Relaxed surfaces of KLiY2Ge2S6 (P21/m)

Miller indices refer to the conventional cell with roughly a = 17.1 Å, b = 3.9 Å, c = 18.8 Å, beta = 114.8°. A slab's termination, or an adsorbate's site, needn't be the most stable one. Unless it was free, the lattice is the bulk crystal's, which may come from another functional.

A (001) slab (8 Ge, 4 K, 4 Li, 24 S and 8 Y atoms), relaxed in r2SCAN+rVV10 with the first 24 atoms held:
48
Lattice="3.8771 0 0 0 17.1511 0 0 0 32.5824" pbc="T T F"
S 2.908 15.375 12.769
Y 0.969 13.508 13.126
Y 0.969 5.919 13.239
S 2.908 11.537 13.191
S 2.908 3.969 13.297
S 2.908 7.837 13.426
Li 0.969 2.376 13.484
Li 0.969 9.808 13.667
Ge 2.908 15.877 15.097
S 0.969 14.388 15.667
S 0.969 5.996 15.924
Ge 2.908 7.573 15.862
S 0.969 1.772 15.971
Ge 2.908 3.339 16.296
S 0.969 10.053 16.29
Ge 2.908 11.622 16.433
Y 0.969 1.257 18.708
S 2.908 3.176 18.739
K 0.969 14.188 18.738
K 0.969 5.624 18.943
S 2.908 11.732 18.882
S 2.908 16.557 18.929
Y 0.969 9.805 19.086
S 2.908 7.972 19.274
S 2.908 10.854 7.765
Ge 0.969 9.347 8.01
S 2.908 2.627 8.082
Ge 0.969 1.234 8.752
Y 2.908 11.275 10.402
S 0.969 13.234 10.356
Li 2.908 14.704 10.423
Y 2.908 3.714 10.522
S 0.969 5.717 10.532
S 0.969 9.357 10.454
Li 2.908 7.452 10.664
S 0.969 1.888 11.021
S 0.969 1.296 21.492
Y 2.908 16.614 21.67
S 0.969 9.866 21.832
S 0.969 14.656 21.875
Y 2.908 8.009 22.027
S 0.969 6.051 22.119
K 2.908 3.545 22.166
K 2.908 12.211 22.266
Ge 0.969 14.924 24.279
S 2.908 16.431 24.39
Ge 0.969 6.189 24.533
S 2.908 7.697 24.715

A (10-1) slab (8 Ge, 4 K, 4 Li, 24 S and 8 Y atoms), relaxed in r2SCAN+rVV10:
48
Lattice="3.8771 0 0 0 19.429 0 0 0 32.2497" pbc="T T F"
Ge 0.969 5.196 8.129
S 0.969 7.387 9.042
S 2.908 4.313 9.429
K 0.969 10.354 9.976
Li 0.969 17.179 10.229
S 0.969 0.064 10.757
Y 2.908 6.624 10.799
S 2.908 16.294 11.302
Ge 0.969 2.34 11.505
S 0.969 12.889 11.802
S 2.908 9.185 11.992
Y 2.908 18.802 12.545
S 0.969 6.019 12.591
Y 0.969 15.292 13.013
S 2.908 2.011 13.075
Ge 2.908 12.203 13.231
Y 0.969 8.482 13.735
S 0.969 17.786 14.2
K 2.908 4.699 14.549
S 2.908 14.267 14.611
S 0.969 10.82 15.269
S 2.908 7.756 15.531
Ge 0.969 1.287 15.665
Li 2.908 17.42 15.987
Li 0.969 13.246 16.263
Ge 2.908 9.95 16.585
S 0.969 3.482 16.719
S 2.908 0.418 16.981
S 0.969 16.399 17.638
K 0.969 6.538 17.701
S 2.908 12.881 18.05
Y 2.908 2.755 18.515
Ge 0.969 18.464 19.019
S 0.969 9.226 19.174
Y 2.908 15.375 19.237
S 2.908 5.219 19.659
Y 0.969 11.864 19.705
S 0.969 2.053 20.258
S 2.908 17.777 20.447
Ge 2.908 8.897 20.745
S 0.969 14.373 20.948
Y 0.969 4.613 21.451
S 2.908 11.174 21.493
Li 2.908 13.487 22.02
K 2.908 0.884 22.274
S 0.969 6.925 22.821
S 2.908 3.85 23.208
Ge 2.908 6.041 24.121

A (31-2) slab (32 Ge, 16 K, 16 Li, 96 S and 32 Y atoms), relaxed in r2SCAN+rVV10 with the first 70 atoms held:
192
Lattice="19.8121 0 0 9.5028 17.9769 0 0 0 29.015" pbc="T T F"
Y 14.517 7 12.181
Y 22.25 17.006 12.23
Ge 13.471 2.684 12.382
S 18.604 11.724 12.44
S 12.168 5.726 12.451
S 19.821 15.661 12.526
Li 16.229 10.596 12.608
S 13.078 9.259 12.727
Ge 16.695 14.249 12.701
K 8.554 0.167 12.849
S 11.442 1.366 12.757
K 9.74 3.98 13.009
S 6.853 2.781 13.102
S 14.72 12.865 13.131
Ge 11.103 7.875 13.158
S 7.976 6.463 13.332
Li 11.568 11.528 13.25
S 9.193 10.4 13.419
S 15.629 16.397 13.408
Ge 4.824 1.463 13.477
Y 5.547 5.118 13.629
Y 13.281 15.124 13.677
S 10.789 13.985 13.824
Y 6.9 8.848 13.882
S 26.753 15.753 14.117
S 3.431 3.412 14.235
Li 15.965 4.451 14.185
S 18.442 5.299 14.223
Ge 20.683 6.105 14.232
S 4.492 7.533 14.165
Ge 7.955 12.442 14.154
S 12.038 17.525 14.177
Y 9.542 16.406 14.311
S 25.607 11.307 14.378
K 22.65 10.099 14.46
K 24.201 14.099 14.585
Y 17.496 7.792 14.734
S 21.244 12.89 14.668
Ge 16.665 0.116 14.814
S 18.905 0.921 14.823
S 14.105 2.808 14.811
Li 1.571 1.769 14.861
S 15.001 6.672 14.868
S 20.098 8.444 14.929
Ge 19.083 11.756 14.891
S 22.547 16.665 14.88
S 16.25 10.212 15.221
Y 20.138 15.349 15.163
Y 11.989 1.102 15.417
Y 13.758 9.074 15.368
Ge 12.712 4.758 15.569
S 11.409 7.8 15.638
S 17.845 13.798 15.627
S 19.062 17.734 15.713
Li 15.47 12.669 15.795
S 10.683 3.44 15.944
S 12.319 11.333 15.915
Ge 15.936 16.322 15.888
K 7.796 2.24 16.036
K 8.982 6.053 16.196
S 6.094 4.854 16.289
Ge 10.344 9.948 16.345
S 13.961 14.938 16.318
Li 10.81 13.602 16.437
S 7.217 8.536 16.519
S 5.368 0.494 16.595
S 8.435 12.473 16.606
Ge 4.065 3.536 16.664
Y 4.789 7.192 16.816
Y 12.522 17.197 16.864
S 20.011 1.199 7.802
K 4.615 5.964 7.861
Ge 2.243 1.958 7.995
S 7.869 7.273 7.989
K 6.138 10.006 8.081
Li 17.291 0.239 8.335
Ge 10.082 7.573 8.321
S 22.764 8.592 8.329
S 24.005 12.389 8.33
S 16.608 2.515 8.615
Y 19.028 3.57 8.645
S 21.687 4.258 8.553
S 25.029 16.63 8.562
Ge 20.715 7.575 8.828
S 17.761 5.987 8.885
Y 21.831 11.085 8.936
Ge 14.141 0.439 9.139
Y 23.143 14.793 9.122
S 12.873 3.822 9.206
Y 15.323 4.791 9.172
S 20.686 13.455 9.266
S 19.477 9.558 9.376
K 18.849 15.909 9.396
K 10.566 1.84 9.516
S 13.955 7.183 9.548
S 21.678 17.068 9.533
Li 17.054 8.637 9.678
S 7.547 0.534 9.889
Ge 12.006 5.807 9.88
Ge 17.501 12.128 9.92
S 8.705 4.227 10.079
S 15.619 10.775 10.076
S 16.392 14.239 10.247
Li 12.337 9.548 10.42
Y 6.508 2.922 10.549
S 10.054 8.349 10.567
S 11.621 11.879 10.593
Y 14.049 12.921 10.62
Ge 15.165 17.352 10.61
Y 7.735 6.621 10.65
S 5.297 5.334 10.836
S 4.225 1.298 11.043
Ge 8.714 10.379 11.017
S 12.807 15.313 10.992
Li 16.641 2.272 11.064
Ge 21.585 4.253 11.054
S 19.399 3.279 11.203
S 6.603 9.155 11.151
S 7.785 13.575 11.24
K 23.56 8.008 11.272
K 25.029 11.99 11.315
Y 10.351 14.177 11.25
S 20.842 6.595 11.358
Y 18.264 5.757 11.549
S 22.056 10.793 11.541
S 14.799 0.731 11.622
Ge 26.969 15.831 11.633
S 9.433 16.701 11.564
S 15.803 4.576 11.75
S 23.334 14.545 11.714
Li 11.81 17.518 11.663
Ge 19.893 9.667 11.791
Y 20.911 13.296 11.962
S 17.033 8.131 12.075
S 10.001 16.056 16.954
Y 6.126 10.9 17.062
S 25.966 17.806 17.244
S 1.742 1.649 17.26
S 22.477 5.502 17.265
Li 15.229 6.67 17.432
S 23.508 9.662 17.351
Y 19.066 0.466 17.461
S 17.608 7.494 17.456
Ge 19.876 8.383 17.459
Ge 26.93 14.565 17.5
S 19.258 10.612 17.719
S 24.766 13.36 17.663
Ge 15.849 2.161 17.762
S 18.095 3.032 17.753
Y 16.678 10.04 17.806
S 13.327 4.902 17.948
S 20.477 15.138 17.896
Li 20.634 3.906 17.966
S 14.237 8.875 18.031
K 23.393 16.294 18.033
S 12.218 0.846 18.114
K 21.744 12.296 18.149
Ge 18.324 13.978 18.109
Y 19.253 17.53 18.292
Y 12.966 11.275 18.432
S 15.399 12.307 18.427
Y 11.078 3.194 18.524
Ge 11.878 6.79 18.468
S 17.071 15.899 18.54
S 10.643 9.896 18.729
Li 14.9 14.712 18.656
S 11.38 13.391 18.963
S 8.879 1.912 19.078
S 10.018 5.612 19.145
Ge 9.5 12.068 19.105
Ge 5.513 0.467 19.154
Li 9.809 15.662 19.429
S 5.324 7.046 19.496
S 13.021 17.056 19.486
K 7 4.304 19.62
K 8.243 8.138 19.629
S 4.558 2.519 19.66
S 6.481 10.534 19.709
Y 2.179 1.432 19.848
Ge 3.266 5.753 19.799
S 27.378 14.539 19.769
Y 23.73 9.341 19.95
S 19.536 0.246 20.118
S 15.698 1.855 20.189
Y 25.32 12.826 20.166
Y 18.289 2.654 20.327
S 20.717 3.731 20.416
S 21.74 7.575 20.376
Li 19.989 5.959 20.745
S 23.141 11.73 20.935
Ge 15.204 4.043 20.954
S 17.194 4.946 21.221

A (31-1) slab (32 Ge, 16 K, 16 Li, 96 S and 32 Y atoms), relaxed in r2SCAN+rVV10 with the first 72 atoms held:
192
Lattice="19.1931 0 0 9.3839 18.4768 0 0 0 28.3276" pbc="T T F"
S 11.736 6.831 11.95
Y 7.603 12.056 11.974
S 16.844 4.669 12.08
Y 25.754 15.919 12.112
Ge 15.981 1.059 12.247
Y 14.198 5.534 12.176
K 12.797 9.692 12.212
S 9.959 10.789 12.207
Ge 11.772 13.555 12.346
S 2.131 2.397 12.434
S 14.011 12.568 12.428
S 8.845 14.456 12.487
S 20.515 6.064 12.64
S 15.349 7.952 12.699
S 27.229 18.123 12.693
Ge 17.589 6.965 12.781
Ge 3.996 0.984 12.88
S 19.401 9.731 12.92
K 16.564 10.827 12.914
Y 3.606 4.601 13.014
Y 15.162 14.986 12.951
S 12.516 15.851 13.047
Y 21.757 8.463 13.152
S 17.624 13.689 13.177
Li 10.056 16.54 13.209
S 4.864 7.012 13.516
S 16.509 17.24 13.531
Ge 20.495 11.86 13.641
S 5.505 2.82 13.687
S 22.769 10.95 13.666
K 8.318 1.577 13.792
Ge 7.713 5.486 13.793
S 21.523 14.86 13.823
Y 18.934 15.945 13.764
S 9.846 4.302 14.027
Li 23.755 13.499 14.146
Li 6.388 9.064 14.182
S 20.298 18.261 14.301
K 12.441 2.509 14.536
S 8.621 7.703 14.504
Ge 22.43 17.077 14.535
S 15.254 1.266 14.641
Y 11.209 6.618 14.563
Ge 9.649 10.702 14.686
S 7.374 11.613 14.662
S 13.634 5.323 14.796
S 25.279 15.551 14.812
Li 20.087 6.023 15.119
S 12.519 8.874 15.151
Y 8.386 14.099 15.175
S 17.627 6.712 15.281
Y 26.537 17.962 15.313
Ge 16.764 3.102 15.448
Y 14.981 7.577 15.376
K 13.58 11.735 15.413
S 10.742 12.832 15.408
Ge 12.555 15.598 15.547
S 2.915 4.44 15.635
S 14.794 14.611 15.629
S 9.628 16.499 15.688
S 21.298 8.107 15.84
S 18.628 1.689 15.894
S 16.132 9.995 15.9
Ge 18.372 9.008 15.981
Ge 4.779 3.027 16.081
S 20.185 11.774 16.121
K 17.347 12.87 16.115
Y 4.389 6.644 16.215
Y 15.945 17.029 16.152
S 13.3 17.894 16.247
Y 22.541 10.506 16.353
S 18.407 15.732 16.378
K 20.52 16.926 7.279
S 18.943 14.367 7.909
S 11.801 1.357 8.007
S 7.033 3.358 8.147
Y 9.644 2.759 8.285
Ge 20.898 13.35 8.271
Li 5.44 5.148 8.375
S 5.927 7.449 8.435
S 23.748 11.386 8.497
S 22.844 15.465 8.529
S 11.042 4.805 8.731
Ge 8.119 6.675 8.659
K 12.001 7.642 8.77
S 15.989 2.613 9.05
Y 6.652 9.962 8.997
Li 18.344 2.019 9.081
Y 13.409 3.321 9.053
S 9.131 8.769 9.146
Y 24.769 13.685 9.137
S 1.376 0.247 9.195
S 13.099 10.525 9.17
Ge 24.298 17.288 9.156
S 7.937 12.372 9.315
S 19.721 3.974 9.414
S 14.435 5.789 9.441
K 15.824 8.736 9.353
Ge 11.018 11.481 9.442
S 26.262 15.988 9.447
Ge 16.673 4.825 9.537
S 18.645 7.748 9.827
Y 2.656 2.5 9.921
S 16.746 11.621 9.876
Y 14.43 12.789 9.864
S 11.71 13.732 9.894
Ge 12.496 17.513 9.861
Li 9.163 14.402 9.986
Y 20.825 6.353 10.058
S 3.995 4.868 10.262
S 15.622 15.122 10.268
Ge 19.754 9.699 10.399
Y 18.087 13.845 10.423
K 16.846 17.892 10.426
S 4.663 0.785 10.512
Ge 6.969 3.387 10.492
S 22.052 8.711 10.498
S 20.751 12.941 10.677
S 9.121 2.219 10.776
Li 22.794 11.286 10.775
Li 5.37 7.193 10.942
K 11.636 0.366 11.103
S 7.914 5.698 11.073
S 19.43 16.237 11.085
Ge 21.58 15.136 11.29
Y 10.466 4.596 11.382
S 12.84 3.208 11.6
Ge 8.873 8.625 11.597
S 6.595 9.534 11.603
S 23.795 17.679 11.629
S 24.472 13.508 11.737
Li 19.236 4.001 11.857
Li 1.524 0.084 16.47
S 5.671 9.055 16.591
S 7.92 0.878 16.728
S 6.349 4.884 16.698
S 23.549 13.029 16.725
Ge 21.27 13.938 16.731
Y 19.677 17.966 16.945
Ge 8.563 7.427 17.038
K 9.124 3.72 17.225
S 10.713 6.326 17.243
S 22.23 16.864 17.255
Li 24.773 15.37 17.385
S 11.638 1.867 17.552
Li 7.349 11.277 17.552
S 9.393 9.622 17.65
Ge 13.791 0.699 17.835
S 16.097 3.301 17.816
S 8.091 13.851 17.829
K 13.297 4.671 17.901
Y 12.056 8.718 17.904
Ge 10.39 12.864 17.928
S 14.521 7.441 18.059
S 26.148 17.695 18.066
Li 20.98 8.16 18.341
Y 9.318 16.21 18.27
Y 18.104 1.586 18.407
S 18.433 8.83 18.434
Ge 17.647 5.05 18.467
Y 15.713 9.773 18.464
S 13.397 10.942 18.452
S 11.499 14.815 18.501
Ge 13.471 17.738 18.79
S 1.038 0.112 18.913
S 3.882 6.574 18.88
Ge 19.125 11.082 18.886
S 15.708 16.774 18.887
S 22.207 10.191 19.012
K 14.32 13.827 18.975
S 19.383 3.839 19.133
Li 2.416 2.067 19.246
Ge 5.845 5.275 19.172
Y 5.375 8.878 19.191
S 17.044 12.037 19.158
S 21.012 13.794 19.181
Y 7.35 0.765 19.275
S 4.771 1.473 19.278
Y 23.491 12.601 19.33
K 18.143 14.921 19.557
S 19.101 17.758 19.597
Ge 22.024 15.888 19.669
S 7.299 7.098 19.799
S 6.395 11.177 19.83
S 24.216 15.114 19.893
Y 11.115 1.327 20.043
Li 24.704 17.414 19.953
Ge 9.245 9.213 20.057
S 13.726 0.728 20.181
S 8.958 2.729 20.321
S 11.201 8.196 20.418
K 9.623 5.637 21.049

A (31-1) slab (32 Ge, 16 K, 16 Li, 96 S and 32 Y atoms), relaxed in r2SCAN+rVV10 with the first 70 atoms held:
192
Lattice="19.1931 0 0 9.3839 18.4768 0 0 0 28.9961" pbc="T T F"
S 4.081 4.969 12.25
S 15.726 15.197 12.265
S 4.722 0.777 12.42
S 21.986 8.907 12.4
Ge 19.711 9.817 12.375
Ge 6.93 3.443 12.527
Y 18.151 13.902 12.498
K 16.919 18.011 12.526
S 20.739 12.817 12.557
S 9.062 2.259 12.761
Li 5.605 7.021 12.915
Li 22.972 11.456 12.88
S 19.515 16.218 13.034
S 7.838 5.66 13.238
K 11.658 0.466 13.27
Y 10.426 4.575 13.297
Ge 21.647 15.034 13.269
Ge 8.866 8.659 13.42
S 6.591 9.57 13.396
S 23.855 17.7 13.375
S 12.851 3.28 13.53
S 24.496 13.508 13.546
Li 19.304 3.98 13.852
S 11.736 6.831 13.885
Y 7.603 12.056 13.909
S 16.844 4.669 14.015
Y 25.754 15.919 14.047
Y 14.198 5.534 14.11
K 12.797 9.692 14.147
S 9.959 10.789 14.142
Ge 15.981 1.059 14.182
Ge 11.772 13.555 14.281
S 2.131 2.397 14.369
S 14.011 12.568 14.363
S 8.845 14.456 14.422
S 20.515 6.064 14.574
S 15.349 7.952 14.633
S 27.229 18.123 14.627
Ge 17.589 6.965 14.715
Ge 3.996 0.984 14.814
K 16.564 10.827 14.849
Y 3.606 4.601 14.949
S 19.401 9.731 14.855
Y 15.162 14.986 14.886
S 12.516 15.851 14.981
Y 21.757 8.463 15.087
S 17.624 13.689 15.111
Li 10.056 16.54 15.144
S 4.864 7.012 15.451
S 16.509 17.24 15.466
S 5.505 2.82 15.621
S 22.769 10.95 15.601
Ge 20.495 11.86 15.576
K 8.318 1.577 15.726
Ge 7.713 5.486 15.727
Y 18.934 15.945 15.699
S 21.523 14.86 15.758
S 9.846 4.302 15.962
Li 6.388 9.064 16.116
Li 23.755 13.499 16.081
S 20.298 18.261 16.235
S 8.621 7.703 16.439
K 12.441 2.509 16.471
Y 11.209 6.618 16.498
Ge 22.43 17.077 16.47
S 15.254 1.266 16.576
Ge 9.649 10.702 16.621
S 7.374 11.613 16.596
S 13.634 5.323 16.731
S 25.279 15.551 16.746
S 12.139 8.612 7.838
S 19.104 2.073 7.968
K 14.986 6.737 8.012
Ge 24.018 15.463 7.99
Ge 10.175 9.651 8.073
S 25.696 14.081 8.238
S 17.864 5.817 8.493
S 15.913 9.622 8.48
Y 13.579 10.781 8.643
Y 2.044 0.837 8.713
S 10.904 11.805 8.733
Y 20.035 4.402 8.807
Li 8.707 12.986 8.983
S 14.904 13.038 9.018
S 3.306 3.082 9.116
Ge 18.978 7.741 9.108
K 15.926 15.91 9.097
S 13.22 17.417 9.112
S 21.262 6.821 9.228
Y 17.299 11.698 9.375
S 8.061 0.252 9.508
S 19.91 10.881 9.485
Ge 6.064 1.392 9.691
S 18.551 14.117 9.777
K 20.19 16.831 9.751
Li 4.8 5.02 9.934
Li 21.999 9.624 9.968
Ge 20.702 12.977 9.978
S 7.053 3.607 10.142
S 11.942 1.2 10.16
Y 9.62 2.396 10.205
S 23.167 15.749 10.197
Li 18.219 1.963 10.253
S 5.909 7.416 10.286
S 23.733 11.377 10.403
Ge 8.047 6.649 10.515
S 10.934 4.646 10.628
K 11.951 7.503 10.8
Y 6.666 9.928 10.815
Y 24.895 13.755 10.833
S 9.148 8.798 10.884
S 15.958 2.58 11.001
Y 13.367 3.296 10.984
S 1.302 0.402 11.145
Ge 24.727 17.556 11.059
S 13.202 10.472 11.217
S 8.026 12.347 11.197
S 14.443 5.783 11.307
Ge 10.968 11.522 11.253
Ge 12.582 17.395 11.349
S 19.689 4.02 11.407
Ge 16.706 4.784 11.444
S 26.464 15.99 11.447
K 15.767 8.625 11.499
S 18.64 7.745 11.667
Y 14.379 12.95 11.671
Y 2.806 2.596 11.787
S 11.717 13.78 11.759
Y 20.94 6.434 11.865
S 16.806 11.597 11.925
Li 9.271 14.512 12.027
Li 20.089 6.008 16.969
S 12.554 8.923 17.071
Y 8.421 14.086 17.131
S 17.644 6.74 17.237
Y 26.554 17.924 17.209
Y 14.981 7.569 17.325
S 10.72 12.775 17.329
S 2.896 4.53 17.549
K 13.593 11.895 17.498
Ge 16.778 3.125 17.647
Ge 12.654 15.735 17.553
S 9.671 16.499 17.589
Ge 18.392 8.998 17.743
S 14.917 14.737 17.689
S 21.334 8.173 17.799
S 16.158 10.047 17.779
S 18.674 1.641 17.851
Ge 4.633 2.964 17.937
Y 15.993 17.223 18.013
S 13.402 17.939 17.995
S 20.212 11.722 18.112
Y 4.465 6.764 18.163
Y 22.694 10.591 18.181
K 17.409 13.016 18.196
S 18.426 15.874 18.368
Ge 21.313 13.87 18.481
S 5.627 9.142 18.594
Li 1.758 0.08 18.743
S 23.451 13.103 18.71
S 8.035 0.843 18.836
S 6.193 4.77 18.799
Y 19.741 18.124 18.791
S 22.308 16.913 18.854
Ge 8.658 7.543 19.018
Li 7.361 10.896 19.028
Li 24.56 15.5 19.062
K 9.17 3.689 19.245
S 10.809 6.402 19.22
Ge 13.912 0.651 19.305
S 11.915 1.791 19.488
S 9.45 9.638 19.511
Y 12.061 8.822 19.621
S 8.098 13.699 19.768
S 16.141 3.103 19.884
K 13.435 4.61 19.899
Ge 10.382 12.779 19.888
S 26.054 17.438 19.88
S 14.457 7.482 19.978
Li 20.653 7.534 20.013
Y 9.325 16.118 20.19
Y 17.932 1.206 20.283
S 18.456 8.715 20.263
Y 15.781 9.738 20.353
S 13.448 10.897 20.516
S 11.496 14.703 20.503
S 3.664 6.439 20.758
Ge 19.185 10.869 20.923
Ge 5.342 5.057 21.007
K 14.374 13.783 20.984
S 10.256 18.447 21.028
S 17.221 11.907 21.158

A (100) slab (8 Ge, 4 K, 4 Li, 24 S and 8 Y atoms), relaxed in r2SCAN+rVV10:
48
Lattice="3.8771 0 0 0 18.7974 0 0 0 31.5392" pbc="T T F"
Ge 0.969 3.499 7.901
K 0.969 11.167 8.286
S 2.908 4.666 8.959
S 0.969 1.592 9.294
S 0.969 8.669 9.882
S 2.908 12.144 10.318
Y 2.908 2.722 10.824
Ge 0.969 6.516 10.94
Li 0.969 18.335 10.95
S 0.969 15.813 11.371
Y 2.908 9.589 11.573
Y 0.969 13.102 11.984
S 2.908 0.364 12.258
S 2.908 6.998 12.478
S 0.969 3.574 12.572
Ge 2.908 16.163 12.92
S 0.969 10.596 13.149
S 2.908 13.845 13.739
Li 2.908 4.774 13.857
Y 0.969 1.233 14.002
Ge 0.969 7.657 14.939
S 0.969 17.618 15.185
K 2.908 11.255 15.455
S 0.969 5.339 15.721
S 2.908 1.844 15.818
K 0.969 14.724 16.084
S 2.908 8.362 16.354
Ge 2.908 18.322 16.6
Y 2.908 5.949 17.537
Li 0.969 2.409 17.682
S 0.969 12.135 17.8
S 2.908 15.384 18.39
Ge 0.969 9.816 18.619
S 2.908 3.608 18.968
S 0.969 0.185 19.061
S 0.969 6.818 19.281
Y 2.908 12.878 19.555
Y 0.969 16.391 19.966
S 2.908 10.167 20.168
Ge 2.908 0.666 20.599
Li 2.908 7.645 20.589
Y 0.969 4.46 20.715
S 0.969 13.836 21.221
S 2.908 17.31 21.657
S 2.908 5.59 22.245
S 0.969 2.517 22.58
K 2.908 14.812 23.253
Ge 2.908 3.684 23.638

A (31-2) slab (32 Ge, 16 K, 16 Li, 96 S and 32 Y atoms), relaxed in r2SCAN+rVV10 with the first 74 atoms held:
192
Lattice="19.8121 0 0 9.5028 17.9769 0 0 0 28.8005" pbc="T T F"
Y 11.06 12.259 11.946
S 7.312 7.16 12.013
K 4.355 5.952 12.095
K 5.906 9.952 12.22
S 22.762 8.743 12.302
Y 19.014 3.645 12.369
Ge 7.873 13.946 12.448
S 25.125 16.638 12.446
S 16.518 2.525 12.503
Ge 20.601 7.609 12.526
S 24.064 12.518 12.515
S 10.114 14.751 12.458
Li 12.591 15.599 12.496
S 21.615 4.297 12.564
Y 21.656 11.202 12.798
S 17.768 6.065 12.856
Y 15.275 4.927 13.003
Y 23.009 14.932 13.052
Ge 14.229 0.611 13.204
S 12.927 3.653 13.273
S 19.363 9.651 13.261
S 20.58 13.587 13.348
Li 16.988 8.522 13.43
S 13.836 7.186 13.549
Ge 17.454 12.175 13.523
S 21.703 17.269 13.578
K 18.816 16.07 13.671
K 10.499 1.907 13.831
S 7.612 0.707 13.924
Ge 11.861 5.801 13.98
S 15.478 10.791 13.953
Li 12.327 9.455 14.072
S 8.735 4.39 14.154
S 9.952 8.326 14.241
S 16.388 14.324 14.229
Ge 15.085 17.366 14.299
Y 6.306 3.045 14.451
Y 14.04 13.05 14.499
S 11.547 11.912 14.646
Y 7.659 6.775 14.704
S 7.7 13.68 14.939
Li 16.724 2.378 15.007
S 19.201 3.226 15.045
S 5.251 5.459 14.987
Ge 8.714 10.368 14.976
S 12.796 15.452 14.999
S 4.19 1.339 15.057
Ge 21.442 4.031 15.054
Y 10.301 14.332 15.133
S 6.553 9.233 15.2
K 23.408 8.025 15.282
K 24.96 12.025 15.407
S 22.003 10.817 15.489
S 14.864 0.735 15.633
Y 18.255 5.718 15.556
Ge 26.926 16.019 15.635
S 9.355 16.825 15.645
S 15.76 4.599 15.69
Ge 19.842 9.682 15.713
S 23.305 14.591 15.702
Li 11.832 17.673 15.683
S 20.856 6.371 15.751
S 17.009 8.139 16.043
Y 20.897 13.275 15.985
Y 14.517 7 16.19
Y 22.25 17.006 16.239
Ge 13.471 2.684 16.391
S 18.604 11.724 16.449
S 12.168 5.726 16.46
S 19.821 15.661 16.535
Li 16.229 10.596 16.617
S 13.078 9.259 16.736
Ge 16.695 14.249 16.71
S 11.442 1.366 16.766
S 9.794 0.084 7.337
S 11.397 3.956 8.054
Y 17.134 16.999 8.2
Y 9.206 2.455 8.337
Ge 10.255 5.882 8.449
S 6.624 1.32 8.621
S 14.204 11.084 8.618
K 5.055 3.845 8.727
S 8.039 4.93 8.723
K 6.645 7.798 8.655
S 15.214 15.216 8.742
S 10.551 16.996 8.855
S 3.594 6.605 9.038
S 9.272 9.376 8.985
Y 11.787 10.299 8.955
Ge 12.609 17.82 9.036
Li 27.711 16.156 9.117
S 24.768 10.338 9.197
Li 13.692 13.372 9.184
S 10.726 12.615 9.283
S 17.351 0.425 9.379
Ge 8.537 11.576 9.43
Y 19.792 1.394 9.533
S 25.955 14.515 9.546
Ge 21.422 5.596 9.555
S 2.585 2.148 9.667
S 18.588 3.873 9.71
Y 22.535 9.106 9.706
Y 16.08 2.754 9.92
Y 23.928 12.761 9.931
Ge 24.537 16.35 9.995
S 13.732 1.655 10.093
S 20.173 7.536 10.119
S 21.441 11.456 10.099
K 20.908 17.709 10.061
K 19.633 13.905 10.218
S 14.751 5.136 10.351
Li 17.649 6.486 10.448
S 22.511 15.022 10.353
Ge 12.694 3.668 10.547
Ge 18.234 10.081 10.704
S 17.881 16.61 10.669
S 9.483 2.235 10.935
S 16.421 8.702 10.94
S 10.687 6.248 10.997
Ge 15.804 15.277 10.994
S 17.196 12.209 11.089
Li 13.122 7.087 11.166
Y 14.837 10.88 11.179
Y 7.033 0.986 11.275
Y 8.426 4.694 11.451
S 12.284 9.768 11.467
Ge 9.487 8.281 11.592
Li 17.416 0.264 11.832
S 5.997 3.394 11.781
S 13.557 13.321 11.81
S 14.378 17.295 11.884
S 8.456 11.58 11.986
S 19.983 1.09 12.115
Ge 2.434 1.93 12.083
K 8.547 0.221 16.953
K 9.655 4.012 17.043
Ge 11.05 7.864 17.025
S 6.832 2.828 17.146
S 14.693 12.893 17.145
Li 11.625 11.596 17.257
Ge 4.891 1.425 17.444
S 7.949 6.562 17.472
S 9.198 10.377 17.55
S 15.623 16.464 17.453
Y 13.289 15.155 17.601
Y 5.477 5.197 17.755
Y 6.743 8.913 17.784
S 10.824 14.001 17.769
Ge 7.916 12.386 18.01
Li 1.287 1.862 18.063
S 3.408 3.298 18.143
S 26.688 15.813 18.081
S 11.968 17.589 18.13
Li 15.936 4.595 18.232
S 18.343 5.425 18.275
Ge 20.608 6.287 18.265
S 4.555 7.658 18.265
Y 9.49 16.389 18.406
Ge 16.736 0.164 18.549
S 25.729 11.422 18.468
Y 17.433 7.964 18.615
S 20.023 8.515 18.616
S 18.802 0.95 18.673
S 21.259 13.014 18.73
S 13.979 2.896 18.839
K 22.608 10.141 18.812
K 24.139 14.211 18.818
S 14.971 6.8 18.874
Ge 19.088 11.902 18.945
S 22.48 16.766 18.963
Y 20.045 15.428 19.112
S 16.112 10.217 19.249
Y 11.805 1.139 19.341
Ge 12.543 4.718 19.344
Y 13.697 9.161 19.259
Li 15.76 12.605 19.411
S 17.875 13.835 19.513
S 11.264 7.904 19.602
S 12.137 11.319 19.858
Ge 15.827 16.475 19.868
S 19.135 17.76 19.931
S 10.664 3.534 19.995
Ge 10.292 9.988 20.042
Li 11.339 13.814 20.157
S 13.892 14.97 20.263
S 5.9 4.532 20.373
K 7.805 2.111 20.505
Ge 4.091 3.169 20.46
K 8.77 6.043 20.463
S 5.115 0.64 20.601
Y 12.454 17.088 20.642
S 10.208 15.882 20.931
